Relaxed point defects in Ho2ZnTe2S2O14 (P-1)

Each is one defect in a periodic cell, named by the atoms that it adds and removes. Nearby atoms may have rearranged, and its site needn't be the most stable one. Unless it was free, the lattice is the bulk crystal's, which may come from another functional.

Te in place of one O atom (Ho8O55S8Te9Zn4, charge +4), loosely relaxed in r2SCAN:
84
Lattice="5.8618 7.7416 -0.0058 -6.9189 4.4245 -6.9795 -8.1479 3.351 6.9398" pbc="T T T"
O -5.346 4.304 -5.697
S -7.498 7.118 -5.272
O -6.64 8.318 -5.223
O -1.518 8.38 -5.17
O -2.159 11.233 -5.051
O -3.675 7.276 -4.884
O -6.975 6.272 -4.134
O -1.58 6.306 -4.11
O 0.909 10.016 -4.132
Ho -6.288 4.073 -3.567
Te -3.265 10.146 -3.555
Ho -5.882 12.073 -3.523
Ho -5.324 7.77 -3.399
Ho 0.107 8.005 -3.411
O -4.705 5.659 -2.854
O -9.875 5.94 -2.928
O -6.266 9.885 -2.894
O -1.465 9.805 -2.823
O -8.04 4.627 -2.003
O -2.646 4.65 -1.988
O -8.757 8.617 -1.974
O -3.574 8.619 -1.948
O -7.422 12.444 -1.947
S -4.054 4.925 -1.705
S 1.151 4.978 -1.739
S -9.383 5.182 -1.734
O 1.648 8.329 -1.707
O -4.827 3.672 -1.644
O -4.553 11.896 -1.528
O -6.251 7.796 -1.286
O -11.439 7.905 -1.275
Te -7.238 9.447 -1.297
O -0.95 7.74 -1.249
Te -2.821 1.652 -1.072
Te -2.102 9.135 -0.793
O 4.08 7.68 -0.7
O -4.164 5.743 -0.503
O 1.041 5.689 -0.451
O -9.284 6.026 -0.544
O -8.996 13.54 -0.508
Zn -4.762 7.727 0.005
Zn 0.675 7.672 0.039
Zn -9.839 7.895 -0.031
O -0.441 1.97 0.447
O -10.269 9.81 0.444
O -4.944 9.781 0.396
O 0.296 9.678 0.46
Te 3.505 6.223 0.559
O -2.837 7.832 0.668
Te -7.15 6.224 1.046
Te -1.807 6.152 1.007
O -8.196 7.793 1.163
Te -6.456 13.877 1.163
O 2.231 7.348 1.37
O -4.921 3.994 1.59
O -4.385 11.8 1.632
S -5.727 2.783 1.662
O -5.61 7.131 1.707
O -0.428 7.164 1.749
S -5.126 10.526 1.651
O -10.855 7.107 1.789
S -10.396 10.447 1.753
O -1.301 10.818 1.8
O -1.98 3.061 1.903
O -6.555 10.749 1.894
O -2.778 5.852 2.558
O -7.916 5.673 2.675
O -4.501 9.76 2.781
O 0.633 9.802 2.869
Ho -9.268 7.401 3.312
Ho -4.165 7.48 3.335
Ho -2.763 11.43 3.401
Ho -3.454 3.787 3.546
O -4.923 5.489 4.072
O -7.583 9.124 4.091
O -2.411 9.166 4.055
O -10.004 5.263 4.312
O -5.557 8.103 4.982
O -7.164 4.018 5.1
O -7.744 7.07 5.206
O -2.75 7.153 5.228
S -1.924 8.359 5.213
Te -5.651 5 5.721
Zn -7.927 3.439 6.831

Te in place of one O atom (Ho8O55S8Te9Zn4, charge +6), loosely relaxed in r2SCAN:
84
Lattice="5.8618 7.7416 -0.0058 -6.9189 4.4245 -6.9795 -8.1479 3.351 6.9398" pbc="T T T"
O -5.313 4.275 -5.75
S -2.39 7.112 -5.05
O -2.231 11.209 -4.934
O -3.819 7.322 -4.777
O -1.755 8.506 -4.82
O -6.928 6.286 -4.258
O 0.93 9.977 -4.18
O -1.681 6.313 -4.037
Ho -6.146 4.111 -3.643
Te -3.028 9.864 -3.555
Ho -5.99 12.012 -3.593
Ho -5.511 7.796 -3.308
Ho 0.188 8.021 -3.329
O -9.898 5.862 -3.026
O -4.678 5.701 -2.79
O -6.398 9.897 -2.806
O -1.388 10.032 -2.671
O -3.906 11.382 -2.325
O -7.744 4.975 -2.17
S -9.177 5.08 -2.003
O -3.456 8.61 -1.958
O -2.554 4.774 -1.94
O -8.8 8.491 -1.903
O -7.381 12.554 -1.915
S 1.181 4.998 -1.752
O -4.651 3.642 -1.676
S -3.977 4.969 -1.672
O 1.67 8.389 -1.678
O -11.433 7.902 -1.251
O -6.276 7.819 -1.208
O -0.948 7.792 -1.206
Te -7.347 9.43 -1.202
Te -2.886 1.826 -1.071
O -9.556 5.48 -0.67
O 4.097 7.779 -0.654
Te -2.101 9.129 -0.613
O 1.065 5.719 -0.467
O -9.044 13.528 -0.468
O -4.163 5.727 -0.442
Zn -9.88 7.8 -0.051
Zn 0.656 7.688 0.042
Zn -4.8 7.742 0.07
O -0.4 2.073 0.348
O -4.946 9.834 0.361
Te 3.484 6.391 0.507
O 0.205 9.698 0.459
O -10.302 9.986 0.551
O -2.858 7.789 0.705
Te -1.812 6.061 1.009
O -8.252 7.715 1.048
Te -7.153 6.163 1.053
Te -6.431 13.825 1.11
O 2.194 7.429 1.366
S -0.591 2.735 1.633
O -4.988 4 1.611
S -5.787 2.786 1.688
O -10.841 7.082 1.734
O -5.661 7.121 1.734
O -0.463 7.131 1.736
S -5.155 10.517 1.658
O -4.474 11.823 1.693
O 0.184 3.989 1.773
O -1.361 10.807 1.847
O -2.012 3.008 1.854
O -6.594 10.671 1.909
O -2.774 5.785 2.562
O -7.939 5.672 2.681
O -4.491 9.729 2.744
O 0.602 9.781 2.863
Ho -9.263 7.401 3.316
Ho -4.139 7.461 3.346
Ho -2.81 11.449 3.439
Ho -3.481 3.758 3.53
O -4.898 5.483 4.08
O -7.569 9.146 4.079
O -2.44 9.183 4.096
O -10.038 5.355 4.327
O -5.523 8.143 4.971
O -7.146 4.027 5.081
O -7.703 7.087 5.185
O -2.653 7.118 5.205
S -1.908 8.379 5.235
Te -5.643 5.011 5.719
Zn -7.893 3.481 6.808

Te in place of one O atom (Ho8O55S8Te9Zn4, charge -2), loosely relaxed in r2SCAN:
84
Lattice="5.8618 7.7416 -0.0058 -6.9189 4.4245 -6.9795 -8.1479 3.351 6.9398" pbc="T T T"
Zn -1.141 12.09 -6.924
Te -4.351 7.523 -6.084
Te -3.611 10.566 -5.86
O -5.412 4.377 -5.72
O -2.09 11.462 -5.133
O -1.412 8.213 -4.869
O -4.421 10.078 -4.198
O 0.92 10.124 -4.192
O -7.056 6.436 -4.074
Ho -6.445 4.102 -3.592
Ho -5.752 11.843 -3.618
Ho -5.293 8.167 -3.333
Ho 0.218 8.166 -3.335
O -9.976 5.796 -2.873
O -4.759 5.862 -2.925
O -6.602 9.91 -2.713
O -1.277 9.913 -2.692
O -2.719 4.749 -2.2
O -7.946 4.797 -1.951
O -7.231 12.616 -1.977
S -4.108 5.051 -1.851
O -3.613 8.383 -1.863
O -4.917 3.831 -1.764
O -8.829 8.373 -1.815
O -9.266 11.331 -1.833
O -4.255 11.505 -1.735
S -8.676 12.672 -1.729
S -3.518 12.779 -1.742
O 1.558 8.707 -1.614
O -6.268 7.799 -1.198
O -1 7.777 -1.181
O -11.601 7.997 -1.24
O 4.076 7.784 -1.068
Te -7.4 9.344 -1.091
Te -2.133 9.302 -1.148
Te -2.703 1.694 -1.034
O -4.141 5.761 -0.568
O -9.571 5.783 -0.498
O 1.212 5.839 -0.484
O -8.936 13.288 -0.429
Zn -9.95 7.837 -0.065
Zn -4.621 7.736 -0.047
Zn 0.667 7.818 0.026
O -4.925 9.78 0.379
O -0.514 2.065 0.507
O 0.184 9.81 0.496
O -9.516 9.665 0.606
Te -1.798 6.139 1.011
O -2.927 7.689 1.073
Te -6.556 13.991 1.071
Te -7.026 5.984 1.165
O -8.188 7.453 1.161
O 2.235 7.746 1.285
S -5.012 10.55 1.622
O -4.143 11.734 1.61
O -5.56 7.037 1.709
O -0.362 7.095 1.744
O -10.893 7.155 1.689
S -0.791 2.743 1.784
O -5.171 4.041 1.796
S 0.014 10.474 1.784
O -6.403 10.952 1.838
O -2.25 2.801 1.942
O -0.251 4.109 1.852
S -9.984 10.104 1.985
O -1.419 10.624 2.046
O -2.621 5.593 2.598
O -4.47 9.716 2.744
O -7.763 5.507 2.848
O 0.677 9.714 2.874
O -8.897 9.49 2.967
Ho -9.266 7.264 3.221
Ho -3.95 7.368 3.254
Ho -3.493 3.713 3.631
Ho -2.897 11.299 3.663
O -4.624 5.511 4.081
O -6.717 9.726 4.144
O -10.054 5.401 4.227
O -2.453 9.008 4.156
O -7.754 7.659 4.835
O -5.375 8.003 5.002
S -6.693 8.648 5.101
O -7.309 3.605 5.259
Te -5.944 5.06 5.478

Te in place of one O atom (Ho8O55S8Te9Zn4, charge +3, atomic moments summing to 0.7 μB), loosely relaxed in r2SCAN:
84
Lattice="5.8618 7.7416 -0.0058 -6.9189 4.4245 -6.9795 -8.1479 3.351 6.9398" pbc="T T T"
O -5.378 4.313 -5.712
S -7.462 7.118 -5.239
S -2.256 7.092 -5.168
O -6.578 8.298 -5.194
O -1.542 8.386 -5.15
O -2.153 11.178 -5.062
O -3.687 7.264 -4.875
O -6.965 6.268 -4.093
O -1.591 6.31 -4.086
O 0.885 10.028 -4.149
Te -3.315 10.145 -3.752
Ho -5.872 12.062 -3.572
Ho -6.293 4.058 -3.544
Ho 0.103 8.031 -3.379
Ho -5.299 7.759 -3.322
O -9.884 5.917 -2.948
O -6.264 9.858 -2.868
O -4.708 5.646 -2.834
O -1.453 9.791 -2.735
O -8.049 4.596 -2.044
O -2.663 4.634 -1.964
O -7.401 12.396 -2.005
O -8.777 8.61 -1.948
S 1.169 4.979 -1.752
S -9.388 5.148 -1.763
O -3.635 8.406 -1.761
O 1.652 8.373 -1.767
S -4.07 4.904 -1.678
O -4.862 3.666 -1.632
O -4.534 11.834 -1.584
O -11.433 7.9 -1.268
Te -7.249 9.438 -1.276
O -0.971 7.724 -1.207
O -6.302 7.771 -1.242
Te -2.76 1.632 -1.113
O 4.189 7.769 -0.987
Te -2.143 9.152 -0.855
O -9.301 5.981 -0.567
O -4.182 5.709 -0.47
O 1.115 5.714 -0.457
O -8.898 13.527 -0.525
Zn -4.706 7.725 -0.018
Zn 0.652 7.777 -0.017
Zn -9.832 7.876 -0.035
O -4.976 9.781 0.42
O -0.417 1.961 0.487
Te 3.342 6.177 0.541
O 0.22 9.739 0.465
O -10.257 9.806 0.467
O -2.817 7.814 0.831
Te -1.793 6.169 1.027
Te -7.137 6.219 1.068
O 2.299 7.644 1.127
Te -6.483 13.896 1.148
O -8.208 7.776 1.165
O -4.956 4.017 1.63
O -4.397 11.801 1.645
S -5.771 2.807 1.69
O -5.599 7.139 1.696
O -0.342 7.116 1.741
S -5.14 10.53 1.672
O -10.877 7.128 1.766
O -1.937 3.087 1.936
O -6.568 10.759 1.925
O -1.334 10.848 1.876
O -2.718 5.811 2.606
O -7.901 5.689 2.704
O -4.514 9.765 2.801
O 0.627 9.797 2.866
Ho -9.295 7.393 3.313
Ho -4.11 7.476 3.293
Ho -3.447 3.786 3.541
Ho -2.813 11.453 3.482
O -2.387 9.161 4.047
O -4.89 5.496 4.081
O -7.589 9.135 4.104
O -10.05 5.377 4.214
O -5.555 8.077 4.932
O -7.133 4.038 5.103
O -7.753 7.091 5.236
O -2.739 7.159 5.229
S -1.891 8.35 5.197
Te -5.631 5.008 5.726
Zn -7.978 3.412 6.809

Te in place of one O atom (Ho8O55S8Te9Zn4, charge +1, atomic moments summing to 0.8 μB), loosely relaxed in r2SCAN:
84
Lattice="5.8618 7.7416 -0.0058 -6.9189 4.4245 -6.9795 -8.1479 3.351 6.9398" pbc="T T T"
Zn -6.906 4.434 -6.944
Te -3.567 10.76 -5.882
O -5.266 4.346 -5.788
Te -4.177 7.655 -5.792
S -7.493 7.17 -5.175
O -2.055 11.599 -5.146
O -4.404 10.085 -4.3
O -1.597 6.387 -4.152
O 0.942 10.074 -4.149
O -6.92 6.422 -4.02
Ho -6.349 4.086 -3.584
Ho -5.781 11.863 -3.594
Ho 0.151 8.117 -3.273
Ho -5.341 8.18 -3.105
O -9.897 5.764 -2.884
O -4.687 5.844 -2.868
O -1.316 9.831 -2.786
O -6.589 9.938 -2.633
O -2.638 4.781 -2.053
O -7.858 4.732 -2
O -7.266 12.597 -2.01
S -4.053 5.052 -1.765
O -8.822 8.378 -1.822
O -3.62 8.418 -1.767
O -4.174 11.435 -1.811
O -9.409 11.496 -1.778
S -3.429 12.701 -1.787
O -4.822 3.797 -1.73
S 1.193 4.999 -1.749
O 1.652 8.439 -1.713
O -11.451 7.71 -1.297
O -1.016 7.8 -1.172
Te -2.728 1.675 -1.1
O -6.301 7.83 -1.075
O 4.203 7.852 -1.081
Te -2.114 9.353 -1.145
Te -7.44 9.376 -1.039
O -9.456 5.64 -0.494
O 1.068 5.724 -0.475
O -4.158 5.779 -0.498
O -8.889 13.503 -0.514
Zn -9.821 7.595 -0.079
Zn -4.59 7.781 0.043
Zn 0.617 7.777 0.033
O -9.806 9.679 0.337
O -5.023 9.804 0.444
O -0.245 2.072 0.543
O 0.193 9.78 0.455
Te -7.057 6.132 1.123
Te -1.843 6.16 1.1
O -8.178 7.661 1.139
Te -6.462 13.88 1.133
O -2.933 7.72 1.182
O 2.239 7.857 1.243
S -10.026 10.483 1.537
O -9.243 11.715 1.598
O -5.001 4.014 1.69
O -10.815 7.103 1.71
S -5.163 10.505 1.72
S 0.081 10.51 1.72
O -4.438 11.788 1.712
O -5.587 7.1 1.771
O -0.357 7.086 1.774
O -2.028 2.885 1.912
O 0.067 4.078 1.876
O -6.584 10.724 2.001
O -1.341 10.781 1.975
O -7.886 5.635 2.744
O -2.643 5.617 2.712
O -4.512 9.724 2.815
O 0.688 9.733 2.844
Ho -9.258 7.391 3.32
Ho -4.02 7.4 3.323
Ho -3.425 3.64 3.531
Ho -2.895 11.408 3.532
O -4.855 5.383 4.085
O -7.614 9.13 4.096
O -2.414 9.118 4.074
O -10.079 5.457 4.193
O -5.535 8.121 4.901
O -7.198 3.852 5.099
O -7.688 7.072 5.217
S -1.781 8.366 5.202
Te -5.682 4.774 5.639

Te in place of one O atom (Ho8O55S8Te9Zn4, charge +5, atomic moments summing to 0.7 μB), loosely relaxed in r2SCAN:
84
Lattice="5.8618 7.7416 -0.0058 -6.9189 4.4245 -6.9795 -8.1479 3.351 6.9398" pbc="T T T"
O -5.32 4.295 -5.707
S -2.301 7.119 -5.133
O -1.581 8.424 -5.065
O -2.155 11.173 -5.02
O -3.729 7.351 -4.838
O -6.967 6.271 -4.169
O -1.641 6.319 -4.066
O 0.94 10.001 -4.147
Ho -6.206 4.094 -3.595
Ho -5.945 12.051 -3.553
Te -3.119 10.016 -3.494
Ho -5.406 7.775 -3.367
Ho 0.139 8 -3.391
O -9.931 5.929 -2.967
O -6.317 9.877 -2.873
O -4.67 5.68 -2.834
O -1.367 9.866 -2.752
O -7.99 4.696 -2.13
O -2.598 4.684 -1.958
O -8.774 8.577 -1.943
O -3.498 8.642 -1.918
O -7.419 12.481 -1.921
S -9.36 5.144 -1.836
O -4.41 11.7 -1.768
S -4.011 4.946 -1.69
S 1.161 4.981 -1.748
O 1.657 8.347 -1.696
O -4.758 3.67 -1.647
O -6.256 7.8 -1.262
O -11.441 7.926 -1.274
Te -7.272 9.441 -1.263
O -0.949 7.731 -1.202
Te -2.853 1.732 -1.077
O 4.092 7.725 -0.678
O -9.392 5.886 -0.583
Te -2.071 9.111 -0.646
O 1.036 5.682 -0.457
O -4.147 5.75 -0.482
O -9.038 13.554 -0.5
Zn -9.854 7.882 -0.052
Zn -4.773 7.731 0.026
Zn 0.689 7.653 0.041
O -0.429 1.998 0.418
O -4.943 9.789 0.384
Te 3.526 6.3 0.514
O 0.254 9.663 0.463
O -10.307 9.855 0.497
O -2.84 7.809 0.708
Te -1.802 6.089 1.011
Te -7.159 6.212 1.028
O -8.216 7.781 1.105
Te -6.432 13.858 1.14
O 2.237 7.361 1.378
O -4.924 3.975 1.581
S -5.139 10.521 1.65
O -4.425 11.81 1.638
S -0.591 2.702 1.686
S -5.754 2.783 1.665
O -5.632 7.123 1.707
O -0.435 7.13 1.739
O 0.239 3.922 1.767
O -10.84 7.101 1.765
O -1.326 10.842 1.784
O -1.999 3.036 1.886
O -6.573 10.712 1.895
O -2.773 5.822 2.563
O -7.935 5.684 2.658
O -4.494 9.758 2.768
O 0.58 9.796 2.873
Ho -9.265 7.415 3.305
Ho -4.16 7.476 3.329
Ho -2.775 11.445 3.4
Ho -3.469 3.782 3.545
O -4.925 5.496 4.059
O -7.588 9.128 4.086
O -2.417 9.174 4.059
O -10.02 5.29 4.315
O -5.542 8.135 4.97
O -7.159 4.035 5.084
O -7.714 7.063 5.182
O -2.735 7.15 5.223
S -1.931 8.372 5.22
Te -5.652 5.026 5.712
Zn -7.88 3.471 6.822

Te in place of one O atom (Ho8O55S8Te9Zn4, charge -1, atomic moments summing to 0.7 μB), loosely relaxed in r2SCAN:
84
Lattice="5.8618 7.7416 -0.0058 -6.9189 4.4245 -6.9795 -8.1479 3.351 6.9398" pbc="T T T"
Zn -1.1 12.081 -6.965
Te -4.209 7.457 -5.934
O -5.402 4.33 -5.754
Te -3.602 10.601 -5.826
O -2.085 11.491 -5.134
O -1.167 8.322 -5.048
O -4.423 10.132 -4.181
O -7.014 6.432 -4.074
O 0.971 10.141 -4.135
Ho -6.43 4.111 -3.583
Ho -5.77 11.876 -3.616
Ho -5.296 8.204 -3.281
Ho 0.238 8.181 -3.275
O -9.967 5.808 -2.873
O -4.751 5.854 -2.894
O -6.618 9.939 -2.737
O -1.285 9.885 -2.706
O -2.735 4.706 -2.143
O -7.943 4.786 -1.961
O -7.269 12.625 -2.008
S -4.121 5.043 -1.807
O -8.832 8.392 -1.827
O -3.606 8.397 -1.833
O -9.316 11.351 -1.833
O -4.95 3.835 -1.717
O -4.263 11.513 -1.739
S -3.512 12.774 -1.747
O 1.619 8.629 -1.603
O -6.279 7.828 -1.189
O -0.999 7.782 -1.165
O -11.546 7.982 -1.225
O 4.146 7.788 -1.081
Te -2.124 9.316 -1.129
Te -7.401 9.378 -1.113
Te -2.673 1.685 -1.022
O -9.55 5.769 -0.493
O -4.144 5.773 -0.536
O -8.959 13.336 -0.473
O 1.195 5.768 -0.432
Zn -9.894 7.787 -0.066
Zn -4.631 7.745 -0.033
Zn 0.657 7.792 0.038
O -4.961 9.781 0.402
O -0.414 2.068 0.497
O -9.451 9.678 0.534
O 0.186 9.787 0.465
Te -1.823 6.154 1.038
O -2.949 7.696 1.113
Te -6.532 13.945 1.106
Te -7.054 6.009 1.17
O -8.208 7.485 1.195
O 2.248 7.778 1.267
O -4.221 11.736 1.645
O -5.152 4.05 1.702
O -5.589 7.056 1.713
O -10.894 7.176 1.681
S -5.069 10.532 1.652
S 0.027 10.491 1.735
S -0.707 2.75 1.771
O -0.124 4.1 1.833
O -0.375 7.108 1.754
S -9.89 10.292 1.823
O -2.167 2.849 1.911
O -6.466 10.907 1.873
O -1.405 10.643 2.004
O -2.635 5.603 2.637
O -7.785 5.518 2.845
O -4.522 9.706 2.777
O 0.699 9.751 2.841
O -9.141 9.563 2.972
Ho -9.309 7.266 3.247
Ho -4.017 7.354 3.269
Ho -3.471 3.693 3.588
Ho -2.903 11.299 3.606
O -4.787 5.414 3.995
O -2.489 9.017 4.119
O -10.06 5.388 4.224
O -6.878 9.602 4.157
O -7.828 7.55 4.932
O -5.447 7.927 5.023
O -7.225 3.622 5.14
S -1.794 8.267 5.218
S -6.773 8.558 5.153
Te -5.895 4.98 5.505

Te in place of one Ho atom (Ho7O56S8Te9Zn4, charge +1), loosely relaxed in r2SCAN:
84
Lattice="5.8618 7.7416 -0.0058 -6.9189 4.4245 -6.9795 -8.1479 3.351 6.9398" pbc="T T T"
Zn -6.874 4.478 -6.959
Te -3.518 10.61 -5.96
O -5.256 4.372 -5.785
S -7.497 7.134 -5.205
O -6.718 8.397 -5.151
O -2.057 11.448 -5.2
O -3.548 7.541 -5.082
O -4.399 10.053 -4.22
O 0.936 10.072 -4.187
O -7.028 6.256 -4.129
O -1.62 6.372 -4.11
Ho -6.337 4.113 -3.605
Ho -5.753 11.939 -3.624
Ho 0.112 8.087 -3.381
Te -5.081 8.428 -3.326
O -4.635 5.658 -2.935
O -9.893 5.821 -2.908
O -1.29 9.861 -2.777
O -6.327 9.822 -2.662
O -7.311 12.414 -2.063
O -7.895 4.718 -1.995
O -2.655 4.628 -1.948
O -3.678 8.532 -1.895
S -4.087 4.947 -1.757
S -9.313 5.025 -1.781
S 1.152 4.997 -1.755
O -8.791 8.416 -1.847
O -4.247 11.526 -1.789
O -9.551 11.57 -1.756
O 1.604 8.378 -1.73
O -4.88 3.711 -1.65
O -11.487 7.832 -1.249
O -6.183 7.757 -1.208
O -1.086 7.8 -1.198
Te -2.079 9.398 -1.159
Te -2.762 1.57 -1.057
O 4.135 7.7 -0.984
Te -7.353 9.233 -1.005
O -9.457 5.75 -0.517
O 1.003 5.716 -0.483
O -4.19 5.757 -0.537
O -8.782 13.53 -0.545
Zn -9.898 7.749 -0.038
Zn -4.578 7.713 0.005
Zn 0.595 7.721 0.001
O -10.153 9.771 0.425
O -0.406 2.058 0.463
O 0.159 9.736 0.468
O -4.986 9.75 0.454
O -8.069 7.811 0.866
Te -7.085 6.169 1.031
Te -1.86 6.152 1.115
O -2.935 7.724 1.122
Te -6.455 13.909 1.107
O 2.26 7.676 1.218
O -4.946 3.992 1.649
S -5.765 2.779 1.713
O -10.791 7.094 1.735
O -5.606 7.09 1.733
S -10.288 10.528 1.675
S -5.118 10.499 1.71
O -9.433 11.729 1.663
O -4.347 11.75 1.679
O -0.356 7.071 1.773
O -2.009 3.038 1.939
O -6.541 10.765 1.951
O -1.313 10.854 1.966
O -7.997 5.77 2.627
O -2.66 5.688 2.748
O -4.52 9.728 2.843
O 0.678 9.743 2.846
Ho -4.071 7.427 3.331
Ho -9.344 7.434 3.396
Ho -2.824 11.445 3.547
Ho -3.454 3.712 3.568
O -4.893 5.452 4.144
O -7.607 9.134 4.068
O -2.352 9.157 4.051
O -10.053 5.365 4.264
O -5.568 8.105 4.949
O -7.183 4.042 5.162
O -7.749 7.085 5.188
S -1.795 8.352 5.183
Te -5.662 4.963 5.786

Te in place of one Zn atom (Ho8O56S8Te9Zn3, charge +4), loosely relaxed in r2SCAN:
84
Lattice="5.8618 7.7416 -0.0058 -6.9189 4.4245 -6.9795 -8.1479 3.351 6.9398" pbc="T T T"
Te -3.732 10.487 -5.962
O -1.995 11.526 -5.432
O -1.525 8.439 -5.268
S -7.414 7.091 -5.168
O -6.636 8.31 -5.24
O -3.686 7.376 -4.973
O 0.895 10.021 -4.25
O -4.329 10.06 -4.264
O -1.597 6.362 -4.193
O -6.863 6.253 -4.096
Ho -5.753 11.849 -3.607
Ho -6.307 4.004 -3.481
Ho 0.001 8.037 -3.359
Ho -5.112 8.096 -3.31
O -4.68 5.663 -2.853
O -9.881 5.797 -2.906
O -6.515 9.863 -2.785
O -1.292 9.847 -2.738
O -7.877 4.711 -2.008
O -2.504 4.877 -2.003
O -7.283 12.617 -1.954
O -4.525 3.596 -1.752
O -8.833 8.419 -1.84
O -3.58 8.389 -1.777
O 1.658 8.398 -1.793
O -4.226 11.491 -1.788
S -3.443 12.736 -1.789
S -3.936 4.989 -1.745
S 1.203 4.995 -1.725
Te -2.921 1.822 -1.185
O -11.472 7.825 -1.199
O -6.243 7.784 -1.194
O -1 7.798 -1.173
Te -7.339 9.342 -1.173
O 4.292 7.826 -1.067
Te -2.111 9.341 -1.096
O -9.451 5.713 -0.508
O -4.185 5.667 -0.484
O -8.93 13.598 -0.514
O 1.102 5.707 -0.428
Zn -9.784 7.739 -0.094
Zn -4.604 7.756 -0.025
Zn 0.578 7.775 0.046
O -10.307 9.807 0.38
O -5.02 9.846 0.436
O -0.274 1.914 0.467
O 0.243 9.8 0.46
Te -7.095 6.171 1.049
O -13.499 7.687 1.02
Te -1.866 6.171 1.125
O -8.206 7.716 1.125
O -2.963 7.728 1.144
Te -6.285 13.693 1.138
O 2.267 7.687 1.152
S -5.763 2.777 1.742
O -4.98 4.022 1.74
O -10.864 7.116 1.746
O -5.625 7.124 1.728
S -10.409 10.518 1.678
S -5.269 10.524 1.697
O -4.68 11.916 1.705
O -0.372 7.093 1.792
O -1.923 2.895 1.906
O -6.702 10.636 1.955
O -1.329 10.803 1.961
O -2.69 5.649 2.737
O -7.914 5.667 2.69
O -4.526 9.848 2.805
O 0.675 9.717 2.858
Ho -4.093 7.418 3.261
Ho -9.207 7.476 3.311
Ho -2.9 11.509 3.434
Ho -3.454 3.664 3.56
O -2.343 9.261 4.048
O -7.609 9.152 4.146
O -10.101 5.493 4.203
O -4.877 5.454 4.215
O -5.52 8.138 4.925
S -1.791 8.423 5.12
O -7.681 7.075 5.221
O -2.57 7.203 5.192
O -7.21 3.988 5.383
Te -5.475 5.025 5.913
Te -2.286 11.091 6.931

Te in place of one Zn atom (Ho8O56S8Te9Zn3, charge +2), loosely relaxed in r2SCAN:
84
Lattice="5.8618 7.7416 -0.0058 -6.9189 4.4245 -6.9795 -8.1479 3.351 6.9398" pbc="T T T"
Te -3.63 10.457 -5.809
O -5.228 4.259 -5.676
S -7.441 7.205 -5.185
S -2.26 7.165 -5.228
O -1.51 8.434 -5.222
O -2.044 11.418 -5.222
O -6.678 8.449 -5.137
O -3.683 7.405 -4.95
O -6.835 6.31 -4.172
O -4.338 10.038 -4.152
O -1.622 6.368 -4.135
O 0.96 9.979 -4.133
Ho -5.75 11.828 -3.596
Ho -6.318 4.004 -3.482
Ho 0.025 8.035 -3.345
Ho -5.151 8.086 -3.286
O -9.905 5.802 -2.895
O -4.696 5.738 -2.839
O -1.284 9.825 -2.704
O -6.525 9.87 -2.719
O -7.88 4.749 -2.013
O -2.576 4.813 -2.012
O -7.275 12.548 -2.006
S -9.305 5.025 -1.769
O -8.855 8.434 -1.816
O -3.591 8.382 -1.757
O 1.608 8.378 -1.787
O -4.685 3.68 -1.724
S -4.001 5.001 -1.738
O -4.217 11.518 -1.746
Te -2.841 1.695 -1.221
O -6.279 7.772 -1.174
O -11.496 7.879 -1.248
O -1.013 7.744 -1.148
Te -7.365 9.341 -1.122
Te -2.099 9.297 -1.08
O -4.175 5.706 -0.473
O 1.059 5.679 -0.474
O -9.433 5.765 -0.507
O -8.896 13.469 -0.521
Zn -9.858 7.776 -0.059
Te 0.003 0.019 0.007
Zn 0.641 7.727 0.018
Zn -4.603 7.751 -0.029
O -0.379 2.166 0.433
O -10.288 9.814 0.43
O -5.023 9.802 0.425
O 0.251 9.745 0.456
Te -7.104 6.212 1.02
Te -1.843 6.174 1.094
O -2.931 7.741 1.123
O -8.189 7.768 1.097
O 2.289 7.631 1.193
Te -6.351 13.774 1.189
O -4.976 3.992 1.702
O -10.789 7.09 1.746
O -5.615 7.132 1.706
S -5.208 10.507 1.688
S 0.108 10.489 1.715
O -4.53 11.832 1.678
O -0.354 7.088 1.78
O -1.321 10.771 1.933
O -1.947 2.993 2.007
O -6.635 10.685 1.956
O -7.924 5.684 2.642
O -2.679 5.665 2.699
O -4.515 9.775 2.793
O 0.683 9.709 2.852
Ho -4.063 7.436 3.237
Ho -9.227 7.464 3.304
Ho -2.872 11.5 3.422
Ho -3.466 3.693 3.567
O -10.136 5.5 4.118
O -4.875 5.492 4.105
O -7.583 9.135 4.087
O -2.354 9.198 4.058
O -5.508 8.135 4.915
O -7.154 4.069 5.117
O -2.556 7.115 5.134
S -1.785 8.352 5.129
O -7.659 7.057 5.151
S -6.937 8.342 5.178
Te -5.595 5.039 5.745
O -3.952 11.199 5.675
